Relaxed point defects in BiCa2AsO6 (Cmc21)

Each is one defect in a periodic cell, named by the atoms that it adds and removes. Nearby atoms may have rearranged, and its site needn't be the most stable one. Unless it was free, the lattice is the bulk crystal's, which may come from another functional.

Bi in place of one O atom (As8Bi9Ca16O47, charge +1), loosely relaxed in r2SCAN:
80
Lattice="-8.872 0 5.5524 -8.872 0 -5.5524 0 -11.9262 0" pbc="T T T"
Bi -8.818 -10.995 -5.33
As -8.836 -3.772 -5.312
O -8.818 -5.318 -4.585
O -10.225 -3.021 -4.65
O -8.869 -8.132 -4.187
O -10.528 -11.919 -4.097
Bi -7.406 -1.066 -3.094
Ca -11.556 -10.5 -2.683
Ca -10.58 -4.986 -2.747
Ca -7.074 -4.704 -2.719
Ca -6.03 -10.31 -2.642
As -13.363 -2.359 -2.6
Bi -10.156 -1.53 -2.624
As -8.837 -8.061 -2.498
As -4.349 -2.222 -2.477
O -12.271 -3.552 -2.126
O -7.403 -8.701 -1.853
O -10.164 -8.862 -1.801
O -8.885 -6.491 -1.825
O -4.381 -0.659 -1.757
O -5.596 -3.117 -1.746
O -13.036 -0.928 -1.7
O -8.924 -3.759 -1.49
O -13.343 -9.811 -1.4
O -3.05 -5.962 -1.366
O -14.688 -5.929 -1.36
O -7.311 -11.626 -1.314
O -4.322 -9.679 -1.332
O -11.976 -6.174 -1.312
O -5.753 -5.976 -1.328
O -10.297 -11.815 -1.174
Ca -14.842 -1.328 -0.194
Ca -2.725 -1.269 -0.086
Bi -8.834 -10.741 0.02
Ca -1.78 -7.283 0.01
Ca -15.992 -7.167 0.049
Ca -7.131 -7.13 0.05
Bi -13.253 -4.909 -0.046
Bi -4.397 -4.868 0.003
Ca -10.616 -7.272 0.087
Ca -6.149 -1.148 0.08
As -8.898 -3.725 0.214
As -13.313 -9.778 0.289
Ca -11.588 -1.074 0.327
As -4.448 -9.719 0.359
O -16.284 -3.008 0.811
O -10.303 -2.976 0.811
O -7.516 -2.952 0.823
O -11.907 -9.066 0.923
O -14.698 -9.007 0.911
O -5.843 -8.915 0.911
O -8.876 -5.281 0.938
O -13.354 -11.34 1.001
O -3.049 -9.014 1.02
O -4.561 -11.27 1.051
O -4.426 -2.148 1.28
O -8.834 -8.146 1.377
O -3.094 -6.066 1.411
O -14.635 -5.924 1.435
O -11.917 -5.946 1.43
O -5.802 -5.87 1.427
O -13.294 -2.251 1.381
O -7.508 -11.832 1.458
O -10.155 -11.793 1.561
Ca -6.269 -10.506 2.812
Bi -4.517 -7.054 2.761
Bi -13.279 -7.005 2.779
Ca -10.585 -4.702 2.785
Ca -7.176 -4.691 2.778
Bi -8.791 -1.04 2.82
Ca -11.448 -10.572 2.926
As -8.854 -8.058 3.071
O -6.039 -2.785 3.509
O -11.736 -2.849 3.621
O -10.253 -8.785 3.704
O -7.475 -8.782 3.749
O -8.863 -6.473 3.707
O -8.881 -3.722 4.112
O -10.115 -11.917 4.302
O -7.414 -11.9 4.3

Bi in place of one O atom (As8Bi9Ca16O47, charge +3), loosely relaxed in r2SCAN:
80
Lattice="-8.872 0 5.5524 -8.872 0 -5.5524 0 -11.9262 0" pbc="T T T"
As -8.715 -3.846 -5.242
O -8.858 -5.434 -4.572
O -9.987 -2.981 -4.524
O -7.509 -0.252 -4.135
O -10.467 -11.796 -3.849
O -10.596 -8.995 -2.771
As -8.919 -8.159 -2.825
Bi -13.242 -7.019 -2.752
Ca -6.295 -10.812 -2.709
Bi -4.35 -6.938 -2.671
Ca -6.906 -4.583 -2.721
Bi -8.962 -1.136 -2.698
Ca -10.503 -4.777 -2.614
As -13.097 -2.213 -2.448
As -4.217 -2.088 -2.407
Ca -11.769 -10.967 -2.087
O -7.931 -9.251 -1.921
O -14.461 -3.069 -1.909
O -11.656 -2.901 -1.863
O -5.532 -2.952 -1.756
O -9.172 -6.89 -1.666
O -4.313 -0.544 -1.669
O -4.656 -9.762 -1.528
O -13.163 -0.751 -1.548
O -8.702 -3.79 -1.4
O -13.512 -9.73 -1.302
O -14.651 -6.068 -1.287
O -11.968 -5.962 -1.276
O -5.875 -6.014 -1.273
O -3.171 -5.599 -1.348
O -7.492 -0.2 -1.298
O -10.132 -0.102 -1.119
Bi -17.066 -10.819 -0.097
Ca -1.809 -6.694 -0.058
Ca -7.396 -7.154 0.033
Bi -13.34 -4.885 0.027
Bi -8.708 -10.879 0.052
As -4.795 -9.374 0.09
Ca -16.014 -7.16 0.084
Bi -4.653 -4.822 0.126
Ca -14.872 -1.449 0.066
Ca -6.113 -1.419 0.059
Ca -2.424 -1.345 0.073
Ca -10.719 -7.187 0.154
Ca -11.381 -1.428 0.199
As -8.659 -3.858 0.293
As -13.524 -9.738 0.392
O -3.676 -8.129 0.374
O -6.333 -9.164 0.714
Bi -1.973 -9.889 0.779
O -15.059 -9.183 0.916
O -16.092 -3.274 0.875
O -7.174 -3.296 0.894
O -12.189 -8.87 0.982
O -8.862 -5.418 0.957
O -9.903 -2.953 1.025
O -13.373 -11.278 1.114
O -4.102 -10.617 1.134
O -4.247 -1.918 1.434
O -9.047 -8.213 1.454
O -5.857 -6.095 1.479
O -14.624 -6.011 1.481
O -11.925 -5.828 1.493
O -3.128 -5.719 1.53
O -13.162 -2.182 1.46
O -7.424 -0.096 1.46
O -10.187 -11.885 1.594
Ca -6.182 -10.54 2.696
Ca -11.609 -10.648 2.838
Ca -10.565 -4.544 2.775
Bi -8.841 -1.076 2.825
Ca -7.063 -4.769 2.881
As -9.014 -8.143 3.135
O -7.675 -9.031 3.745
O -11.573 -2.652 3.668
O -10.468 -8.715 3.831
O -8.847 -6.585 3.821
O -8.788 -3.797 4.176
O -7.153 -0.066 4.154
O -9.944 -11.737 4.418

Bi in place of one O atom (As8Bi9Ca16O47, charge +5), loosely relaxed in r2SCAN:
80
Lattice="-8.872 0 5.5524 -8.872 0 -5.5524 0 -11.9262 0" pbc="T T T"
As -8.869 -3.651 -5.224
O -10.269 -2.876 -4.667
O -7.528 -2.769 -4.689
O -8.79 -5.168 -4.362
O -7.479 -11.796 -4.123
O -8.997 -8.014 -4.132
O -9.713 -10.631 -3.446
Ca -6.504 -4.036 -3.132
Ca -10.901 -4.252 -2.879
As -9.26 -9.101 -2.833
Bi -13.078 -7.084 -2.765
Bi -8.841 -0.857 -2.764
Ca -6.112 -10.728 -2.581
As -13.441 -2.106 -2.454
Ca -11.798 -10.765 -2.384
As -4.233 -2.021 -2.433
Bi -8.443 -6.271 -2.255
O -7.841 -8.978 -1.883
O -13.446 -0.5 -1.885
O -10.554 -8.678 -1.842
O -4.285 -0.437 -1.829
O -8.719 -3.954 -1.701
O -12.082 -2.787 -1.678
O -6.459 -6.063 -1.58
O -5.483 -2.824 -1.587
O -4.384 -9.658 -1.355
O -14.446 -6.031 -1.358
O -11.667 -5.928 -1.398
O -13.46 -9.631 -1.274
O -3.459 -5.94 -1.349
O -7.501 -0.205 -1.282
O -10.282 -0.136 -1.171
Bi -17.452 -10.6 -0.129
Bi -13.079 -4.899 -0.066
Ca -15.894 -7.242 -0.024
Ca -1.892 -7.136 -0.015
As -8.816 -4.158 0.035
Ca -2.767 -1.195 0.042
O -8.846 -5.887 0.1
Bi -4.692 -4.892 0.114
Ca -14.96 -1.117 0.074
Bi -8.884 -11.036 0.205
Ca -10.741 -7.445 0.155
Ca -11.463 -1.477 0.229
Ca -6.303 -1.536 0.177
As -4.293 -9.787 0.331
Ca -7.041 -7.633 0.252
As -13.452 -9.784 0.413
O -10.206 -3.513 0.738
O -7.449 -3.558 0.82
O -5.825 -9.36 0.944
O -13.401 -11.378 1.012
O -4.003 -11.326 1.027
O -3.117 -8.769 0.994
O -14.845 -9.044 1.071
O -12.091 -9.039 1.125
O -8.939 -8.379 1.393
O -5.821 -6.184 1.428
O -14.636 -5.865 1.359
O -3.141 -5.71 1.398
O -4.416 -2.309 1.413
O -11.934 -6.043 1.469
O -13.39 -2.327 1.469
O -7.536 -0.211 1.52
O -10.232 -0.108 1.648
Bi -13.422 -7.107 2.672
Ca -6.174 -10.703 2.8
Ca -11.516 -10.633 2.944
Ca -7.046 -4.787 2.94
Ca -10.725 -4.713 2.928
Bi -8.877 -1.159 3.029
As -8.913 -8.128 3.067
O -8.892 -6.485 3.564
O -11.613 -2.66 3.611
O -7.506 -8.844 3.724
O -5.975 -2.836 3.692
O -10.276 -8.806 3.822
O -7.441 -11.909 4.196
O -8.875 -3.89 4.219
O -10.102 -11.863 4.53

Bi in place of one O atom (As8Bi9Ca16O47, charge -1), loosely relaxed in r2SCAN:
80
Lattice="-8.872 0 5.5524 -8.872 0 -5.5524 0 -11.9262 0" pbc="T T T"
Bi -8.872 -10.853 -5.465
As -8.872 -3.896 -5.33
O -8.872 -5.547 -4.973
O -10.258 -3.166 -4.642
O -7.486 -3.166 -4.641
O -8.872 -8.536 -4.289
O -10.228 -0.019 -4.06
O -7.515 -0.02 -4.061
Ca -11.102 -4.446 -2.874
Ca -6.642 -4.444 -2.872
Ca -11.559 -10.724 -2.695
Ca -6.185 -10.725 -2.695
Bi -8.872 -1.142 -2.688
As -8.872 -8.248 -2.56
As -13.369 -2.086 -2.407
As -4.373 -2.086 -2.408
O -10.234 -9.078 -1.839
O -7.513 -9.08 -1.839
O -14.73 -2.862 -1.76
O -3.01 -2.859 -1.762
O -13.39 -0.482 -1.837
O -4.354 -0.481 -1.84
Bi -8.87 -5.849 -1.7
O -11.998 -2.767 -1.653
O -5.742 -2.767 -1.651
O -13.294 -9.686 -1.378
O -4.45 -9.685 -1.378
O -12.109 -6.04 -1.382
O -5.633 -6.04 -1.38
O -14.756 -6.004 -1.333
O -2.987 -6.002 -1.334
O -10.233 -0.091 -1.291
O -7.51 -0.091 -1.291
O -8.865 -3.226 -1.125
Bi -8.872 -10.806 -0.022
Ca -10.785 -7.427 0.015
Ca -6.958 -7.427 0.016
Bi -13.341 -4.928 -0.015
Bi -4.402 -4.928 -0.014
Ca -16.051 -7.267 0.084
Ca -1.692 -7.268 0.082
Ca -15.105 -1.28 0.102
Ca -2.639 -1.279 0.102
Ca -11.592 -1.179 0.166
Ca -6.151 -1.179 0.167
As -13.36 -9.837 0.308
As -4.383 -9.837 0.307
As -8.869 -3.46 0.544
O -13.348 -11.433 0.921
O -4.395 -11.434 0.921
O -14.753 -9.116 0.948
O -2.989 -9.118 0.947
O -11.984 -9.117 1.01
O -5.758 -9.117 1.01
O -8.87 -5.014 1.238
O -10.292 -2.788 1.209
O -7.449 -2.787 1.214
O -8.871 -8.152 1.298
O -14.587 -6.047 1.416
O -3.156 -6.05 1.414
O -11.903 -5.944 1.408
O -5.84 -5.945 1.409
O -10.235 -11.782 1.478
O -7.51 -11.781 1.478
O -13.374 -2.273 1.464
O -4.371 -2.271 1.464
Bi -13.175 -7.101 2.775
Bi -4.568 -7.101 2.775
Ca -10.587 -4.674 2.838
Ca -7.156 -4.674 2.839
Bi -8.872 -1.004 2.813
Ca -11.547 -10.645 2.901
Ca -6.197 -10.645 2.901
As -8.871 -8.098 2.999
O -8.872 -6.526 3.638
O -10.262 -8.832 3.665
O -7.48 -8.832 3.665
O -8.871 -3.619 4.102
O -10.259 -0.01 4.272
O -7.485 -0.011 4.271

Bi in place of one O atom (As8Bi9Ca16O47, charge -3), loosely relaxed in r2SCAN:
80
Lattice="-8.872 0 5.5524 -8.872 0 -5.5524 0 -11.9262 0" pbc="T T T"
Bi -8.794 -10.912 -5.455
As -9.008 -3.957 -5.351
O -8.934 -5.616 -5.054
O -7.722 -3.131 -4.614
O -8.855 -8.562 -4.325
O -10.201 -0.026 -4.055
O -7.466 -0.075 -4.033
Ca -6.359 -4.2 -3.053
Ca -11.131 -4.59 -2.861
Ca -11.521 -10.707 -2.691
Bi -8.878 -1.158 -2.659
Ca -6.154 -10.756 -2.637
As -8.815 -8.219 -2.602
As -4.253 -1.803 -2.537
As -13.386 -2.144 -2.395
O -10.168 -9.056 -1.864
O -7.466 -9.062 -1.868
Bi -8.679 -5.751 -1.853
O -14.752 -2.966 -1.82
O -5.725 -2.492 -1.79
O -3.092 -2.852 -1.679
O -11.982 -2.831 -1.715
O -13.415 -0.59 -1.695
O -12.006 -6.263 -1.51
O -5.566 -5.962 -1.451
O -13.276 -9.762 -1.355
O -14.775 -6.083 -1.409
O -2.936 -5.974 -1.378
O -4.309 -0.363 -1.379
O -4.45 -9.602 -1.318
O -7.576 -0.049 -1.276
O -10.298 -0.124 -1.249
O -8.907 -3.23 -1.14
Bi -13.274 -4.921 -0.075
Bi -4.348 -4.871 -0.065
Bi -8.939 -10.811 0.011
Ca -10.688 -7.374 -0.043
Ca -6.902 -7.376 -0.049
Ca -1.691 -7.303 0.015
Ca -16.023 -7.268 0.065
Ca -15.126 -1.485 0.138
Ca -2.681 -1.306 0.081
Ca -6.102 -1.169 0.087
Ca -11.698 -1.235 0.219
As -13.315 -9.844 0.336
As -4.398 -9.807 0.367
As -8.882 -3.478 0.523
O -1.569 -3.309 0.864
O -13.305 -11.416 1.031
O -14.717 -9.124 0.96
O -11.924 -9.102 0.978
O -5.797 -9.076 1.007
O -2.974 -9.1 0.959
O -13.726 -3.04 1.138
O -4.428 -11.319 1.175
O -8.922 -5.024 1.229
O -10.302 -2.781 1.182
O -7.459 -2.802 1.172
O -8.801 -8.175 1.267
O -3.172 -6.1 1.325
O -14.533 -6.048 1.336
O -11.835 -5.948 1.378
O -5.839 -5.908 1.352
O -10.267 -11.807 1.504
O -7.538 -11.776 1.477
O -4.412 -2.203 1.472
Bi -13.134 -7.067 2.725
Bi -4.587 -7.145 2.72
Ca -7.195 -4.754 2.82
Ca -10.695 -4.536 2.805
Bi -8.867 -1.032 2.805
Ca -6.163 -10.719 2.911
Ca -11.583 -10.711 2.98
As -8.836 -8.156 2.97
O -10.256 -8.863 3.61
O -8.807 -6.593 3.61
O -7.488 -8.941 3.665
O -8.919 -3.657 4.084
O -7.448 -0.11 4.279
O -10.202 -0.034 4.288

Bi in place of one O atom (As8Bi9Ca16O47, charge +2, atomic moments summing to 0.8 μB), loosely relaxed in r2SCAN:
80
Lattice="-8.872 0 5.5524 -8.872 0 -5.5524 0 -11.9262 0" pbc="T T T"
Bi -8.901 -10.842 -5.512
As -8.866 -3.761 -5.306
O -8.831 -5.308 -4.583
O -10.256 -3.022 -4.639
O -8.852 -8.147 -4.177
O -10.339 -0.034 -4.102
Bi -7.446 -1.039 -3.102
Bi -4.437 -6.987 -2.765
Ca -11.487 -10.525 -2.699
Ca -10.592 -5.015 -2.732
Ca -7.131 -4.713 -2.716
Ca -5.979 -10.315 -2.64
As -13.381 -2.384 -2.608
Bi -10.206 -1.613 -2.595
As -8.805 -8.079 -2.487
As -4.428 -2.164 -2.483
O -12.283 -3.567 -2.132
O -7.36 -8.708 -1.852
O -10.114 -8.895 -1.771
O -8.863 -6.501 -1.829
O -3.074 -2.955 -1.839
O -5.878 -2.825 -1.841
O -4.344 -0.591 -1.805
O -13.042 -0.948 -1.715
O -8.971 -3.734 -1.468
O -13.282 -9.821 -1.41
O -14.688 -5.926 -1.356
O -7.289 -11.693 -1.346
O -4.278 -9.658 -1.328
O -11.971 -6.19 -1.302
O -3.056 -5.983 -1.346
O -5.767 -5.912 -1.332
O -10.268 -11.87 -1.189
Ca -14.853 -1.347 -0.215
Ca -2.724 -1.244 -0.076
Bi -8.823 -10.757 0.004
Ca -1.748 -7.262 0.016
Bi -13.248 -4.917 -0.041
Bi -4.382 -4.879 0.032
Ca -10.599 -7.269 0.11
Ca -15.978 -7.161 0.063
Ca -7.102 -7.146 0.054
Ca -6.144 -1.163 0.117
As -8.935 -3.719 0.241
As -13.289 -9.772 0.279
Ca -11.611 -1.072 0.32
As -4.377 -9.721 0.361
O -16.329 -2.973 0.828
O -7.566 -2.92 0.845
O -11.887 -9.064 0.93
O -14.677 -9.002 0.895
O -5.776 -8.932 0.925
O -8.896 -5.28 0.947
O -10.343 -2.981 0.854
O -13.337 -11.334 0.993
O -4.468 -11.286 1.041
O -2.966 -9.034 1.015
O -4.413 -2.159 1.274
O -8.812 -8.176 1.393
O -3.108 -6.069 1.412
O -11.93 -5.956 1.443
O -14.649 -5.889 1.442
O -5.804 -5.877 1.436
O -13.33 -2.233 1.38
O -10.137 -11.796 1.524
O -7.477 -11.825 1.466
Ca -6.208 -10.519 2.814
Bi -4.528 -7.064 2.78
Ca -10.63 -4.691 2.799
Ca -7.204 -4.714 2.784
Bi -8.779 -1.042 2.778
Ca -11.46 -10.555 2.871
As -8.809 -8.087 3.086
O -6.065 -2.796 3.48
O -8.856 -6.504 3.722
O -10.164 -8.866 3.767
O -7.42 -8.798 3.761
O -8.915 -3.711 4.116
O -10.157 -11.894 4.248
O -7.441 -11.888 4.324

Bi in place of one O atom (As8Bi9Ca16O47, charge +4, atomic moments summing to 0.8 μB), loosely relaxed in r2SCAN:
80
Lattice="-8.872 0 5.5524 -8.872 0 -5.5524 0 -11.9262 0" pbc="T T T"
As -8.97 -3.656 -5.315
O -9.027 -5.203 -4.561
O -7.497 -11.835 -4.146
O -9.027 -8.039 -4.097
O -9.759 -10.669 -3.5
Ca -6.558 -4.002 -3.159
Ca -10.801 -4.342 -2.873
As -9.291 -9.155 -2.825
Bi -8.873 -0.871 -2.782
Bi -13.096 -7.072 -2.741
Ca -6.12 -10.748 -2.614
As -13.41 -2.12 -2.482
As -4.247 -2.025 -2.462
Ca -11.823 -10.785 -2.387
Bi -8.146 -6.4 -2.31
O -7.83 -9.13 -1.943
O -13.435 -0.527 -1.862
O -10.582 -8.801 -1.808
O -12.023 -2.798 -1.763
O -4.314 -0.444 -1.845
O -8.643 -4.1 -1.638
O -5.474 -2.847 -1.601
O -4.406 -9.677 -1.37
O -11.683 -5.923 -1.386
O -3.353 -5.874 -1.363
O -13.491 -9.651 -1.286
O -6.204 -6.238 -1.325
O -14.47 -6.029 -1.289
O -7.524 -0.218 -1.31
O -10.288 -0.131 -1.198
Bi -17.465 -10.618 -0.14
Bi -13.074 -4.903 -0.053
Ca -15.89 -7.225 0.031
Ca -1.828 -7.024 0.029
Ca -14.997 -1.151 0.032
Ca -2.798 -1.163 0.011
Ca -10.652 -7.396 0.106
Bi -4.722 -4.937 0.094
As -8.793 -4.14 0.109
Ca -6.317 -1.52 0.148
Bi -8.893 -11.005 0.171
Ca -11.498 -1.454 0.185
As -4.308 -9.735 0.319
As -13.431 -9.776 0.401
Ca -7.094 -7.567 0.407
O -8.835 -5.777 0.563
O -10.202 -3.386 0.676
O -7.44 -3.437 0.849
O -16.455 -2.843 0.79
O -5.846 -9.342 0.942
O -3.159 -8.671 0.945
O -1.442 -2.821 0.859
O -13.407 -11.375 0.998
O -3.984 -11.266 1.025
O -12.036 -9.053 1.062
O -14.808 -9.027 1.086
O -11.899 -6.046 1.436
O -3.172 -5.72 1.425
O -13.446 -2.317 1.445
O -4.446 -2.232 1.378
O -8.984 -8.421 1.463
O -5.826 -6.15 1.538
O -14.595 -5.853 1.457
O -7.545 -0.173 1.489
O -10.254 -0.076 1.604
Bi -13.321 -7.104 2.727
Ca -6.184 -10.702 2.789
Ca -10.683 -4.702 2.832
Ca -11.52 -10.612 2.924
Ca -7.068 -4.78 2.947
Bi -8.906 -1.15 2.974
As -8.934 -8.138 3.133
O -11.603 -2.631 3.533
O -8.884 -6.507 3.658
O -5.923 -2.868 3.694
O -7.51 -8.857 3.757
O -10.292 -8.815 3.893
O -8.925 -3.788 4.11
O -7.457 -11.922 4.168
O -10.119 -11.853 4.49

Bi in place of one O atom (As8Bi9Ca16O47, charge -2, atomic moments summing to 0.8 μB), loosely relaxed in r2SCAN:
80
Lattice="-8.872 0 5.5524 -8.872 0 -5.5524 0 -11.9262 0" pbc="T T T"
Bi -8.798 -10.895 -5.465
As -9.033 -3.882 -5.374
O -9.008 -5.515 -4.937
O -7.711 -3.059 -4.706
O -8.81 -8.487 -4.328
O -7.458 -0.052 -4.038
O -10.164 -0.011 -4.021
Ca -6.308 -4.103 -3.255
Ca -10.908 -4.495 -2.833
Ca -11.462 -10.676 -2.656
Bi -8.854 -1.143 -2.678
Ca -6.111 -10.775 -2.633
As -8.739 -8.217 -2.609
As -13.48 -2.177 -2.454
As -4.257 -1.774 -2.508
O -10.092 -9.004 -1.859
O -7.377 -9.031 -1.886
O -5.794 -2.461 -1.887
Bi -8.411 -5.757 -1.766
O -12.083 -2.885 -1.793
O -13.477 -0.631 -1.727
O -3.181 -2.845 -1.579
O -11.746 -6.21 -1.5
O -14.654 -6.079 -1.467
O -5.737 -5.987 -1.5
O -13.235 -9.772 -1.364
O -4.368 -0.337 -1.402
O -4.422 -9.579 -1.271
O -3.091 -6.013 -1.347
O -7.586 -0.021 -1.285
O -10.296 -0.145 -1.233
O -9.344 -3.431 -1.138
Bi -13.182 -4.917 -0.12
Bi -4.48 -4.871 -0.059
Bi -8.954 -10.854 0.043
Ca -6.829 -7.577 0.036
Ca -15.971 -7.264 0.007
Ca -1.689 -7.227 0.012
Ca -6.176 -1.228 0.049
Ca -10.585 -7.318 0.096
Ca -15.117 -1.423 0.086
Ca -2.733 -1.232 0.139
Ca -11.757 -1.28 0.199
As -13.274 -9.827 0.327
As -4.298 -9.814 0.405
As -9.093 -3.567 0.528
O -1.534 -3.161 0.882
O -13.291 -11.401 1.022
O -14.664 -9.083 0.95
O -11.875 -9.099 0.973
O -2.908 -9.031 0.986
O -13.679 -2.991 0.973
O -7.597 -2.904 0.98
O -5.695 -9.154 1.128
O -4.259 -11.343 1.168
O -8.729 -8.17 1.342
O -14.546 -6.009 1.275
O -5.828 -6.019 1.334
O -9.097 -5.1 1.27
O -10.425 -2.808 1.277
O -11.877 -5.971 1.429
O -3.14 -5.911 1.357
O -4.505 -2.211 1.412
O -10.27 -11.852 1.515
O -7.529 -11.834 1.474
Bi -13.246 -7.089 2.7
Bi -4.397 -7.105 2.725
Ca -7.225 -4.827 2.773
Bi -8.878 -1.061 2.824
Ca -6.122 -10.768 2.911
Ca -10.824 -4.524 2.881
Ca -11.565 -10.697 2.967
As -8.793 -8.194 3.042
O -10.238 -8.874 3.633
O -6.003 -2.969 3.636
O -7.451 -8.994 3.718
O -8.754 -6.647 3.743
O -8.973 -3.71 4.047
O -7.483 -0.09 4.272
O -10.216 -0.042 4.298

Bi in place of one Ca atom (As8Bi9Ca15O48, charge +1), loosely relaxed in r2SCAN:
80
Lattice="-8.872 0 5.5524 -8.872 0 -5.5524 0 -11.9262 0" pbc="T T T"
Bi -8.874 -10.855 -5.538
As -8.842 -3.801 -5.253
O -8.824 -5.387 -4.574
O -10.247 -3.092 -4.608
O -7.454 -3.067 -4.599
O -10.223 -11.902 -4.103
O -7.515 -11.893 -4.099
O -8.961 -8.217 -4.1
Bi -8.866 -1.084 -2.758
Ca -11.56 -10.674 -2.709
Ca -6.193 -10.668 -2.692
Bi -4.399 -7.058 -2.735
Ca -10.609 -4.697 -2.718
Ca -7.107 -4.667 -2.685
As -13.3 -2.181 -2.459
As -4.42 -2.162 -2.465
As -8.918 -8.154 -2.408
O -7.504 -8.886 -1.807
O -14.681 -2.946 -1.815
O -11.917 -2.936 -1.806
O -5.806 -2.915 -1.819
O -3.032 -2.913 -1.821
O -13.306 -0.614 -1.765
O -4.425 -0.594 -1.777
O -10.31 -8.878 -1.748
O -8.893 -6.573 -1.746
O -13.316 -9.711 -1.398
O -4.442 -9.698 -1.38
O -8.866 -3.772 -1.393
O -14.7 -6.031 -1.297
O -11.989 -5.969 -1.341
O -5.763 -5.986 -1.342
O -3.058 -6.007 -1.331
O -10.222 -0.034 -1.328
O -7.512 -0.037 -1.323
Bi -8.871 -10.845 0.016
Bi -4.404 -4.87 0.002
Bi -13.273 -4.83 -0.009
Ca -1.745 -7.265 0.05
Bi -15.967 -7.172 0.08
Ca -10.633 -7.198 0.069
Ca -7.123 -7.22 0.059
Ca -15.053 -1.26 0.069
Ca -11.549 -1.266 0.064
Ca -6.177 -1.266 0.068
Ca -2.677 -1.277 0.07
As -13.306 -9.73 0.291
As -4.449 -9.747 0.316
As -8.874 -3.797 0.301
O -14.724 -8.97 0.911
O -10.274 -3.063 0.933
O -7.479 -3.055 0.94
O -13.339 -11.277 1.012
O -4.444 -11.314 1.005
O -11.949 -8.963 0.964
O -5.831 -8.991 0.963
O -3.066 -8.992 0.968
O -8.867 -5.359 1.005
O -8.892 -8.165 1.346
O -14.7 -5.971 1.423
O -3.049 -5.954 1.434
O -13.297 -2.199 1.392
O -4.424 -2.211 1.4
O -10.238 -11.891 1.453
O -7.521 -11.907 1.45
O -11.993 -5.885 1.455
O -5.757 -5.927 1.452
Bi -4.401 -7.074 2.728
Ca -6.181 -10.686 2.832
Ca -10.603 -4.683 2.841
Ca -7.116 -4.672 2.795
Bi -8.881 -1.081 2.787
Ca -11.574 -10.674 2.851
As -8.884 -8.136 3.036
O -10.263 -8.877 3.7
O -7.466 -8.86 3.654
O -8.888 -6.558 3.716
O -8.841 -3.778 4.161
O -10.231 -0.032 4.23
O -7.52 -0.038 4.226

Bi in place of one As atom (As7Bi9Ca16O48, charge -2), loosely relaxed in r2SCAN:
80
Lattice="-8.872 0 5.5524 -8.872 0 -5.5524 0 -11.9262 0" pbc="T T T"
As -8.871 -3.828 -5.2
O -8.973 -8.561 -4.895
O -10.267 -3.07 -4.586
O -7.475 -3.077 -4.578
O -8.869 -5.388 -4.473
O -7.512 -11.863 -4.08
O -10.262 -11.84 -4.117
Bi -13.289 -7.051 -2.775
Bi -8.912 -1.069 -2.788
Ca -11.495 -10.531 -2.691
Bi -8.574 -7.986 -2.694
Ca -6.175 -10.708 -2.618
Ca -10.56 -4.739 -2.609
Ca -7.168 -4.745 -2.603
As -4.445 -2.194 -2.459
As -13.282 -2.189 -2.444
O -10.297 -8.815 -1.823
O -14.653 -2.974 -1.806
O -5.823 -2.956 -1.814
O -11.874 -2.907 -1.817
O -3.051 -2.93 -1.819
O -4.471 -0.629 -1.758
O -13.316 -0.632 -1.736
O -13.353 -9.733 -1.371
O -4.395 -9.739 -1.367
O -7.339 -9.147 -1.38
O -8.892 -6.255 -1.412
O -3.074 -5.985 -1.366
O -10.233 0 -1.368
O -14.693 -6.028 -1.333
O -12.011 -5.954 -1.331
O -5.754 -6.023 -1.309
O -8.853 -3.556 -1.331
O -7.538 -0.121 -1.327
Bi -8.823 -10.751 -0.079
Ca -10.598 -7.252 -0.056
Ca -16.049 -7.313 -0.021
Ca -1.788 -7.324 -0.03
Bi -13.379 -4.893 0.021
Bi -4.39 -4.896 0.014
Ca -7.122 -7.251 0.095
Ca -15.077 -1.248 0.077
Ca -11.55 -1.207 0.056
Ca -6.179 -1.245 0.089
Ca -2.683 -1.236 0.074
As -13.344 -9.765 0.322
As -4.445 -9.767 0.324
As -8.86 -3.698 0.361
O -4.471 -11.351 0.978
O -13.311 -11.339 0.999
O -14.745 -9.049 0.977
O -11.973 -8.989 0.953
O -3.049 -9.038 0.957
O -10.276 -2.969 0.971
O -7.451 -2.97 0.991
O -5.765 -8.983 1.051
O -8.852 -5.196 1.188
O -8.895 -8.131 1.329
O -10.241 -11.862 1.421
O -7.51 -11.84 1.416
O -3.038 -5.95 1.446
O -11.974 -5.92 1.423
O -13.311 -2.194 1.4
O -4.422 -2.201 1.413
O -14.71 -5.969 1.46
O -5.758 -5.91 1.462
Bi -8.889 -1.042 2.743
Ca -11.572 -10.693 2.808
Ca -6.174 -10.703 2.835
Bi -13.299 -7.056 2.759
Ca -10.605 -4.699 2.818
Ca -7.129 -4.694 2.844
As -8.906 -8.151 3.021
O -10.337 -8.88 3.571
O -7.5 -8.915 3.597
O -8.887 -6.589 3.723
O -8.869 -3.824 4.213
O -10.293 -0.076 4.169
O -7.465 -0.101 4.168
Bi -8.88 -10.801 5.539
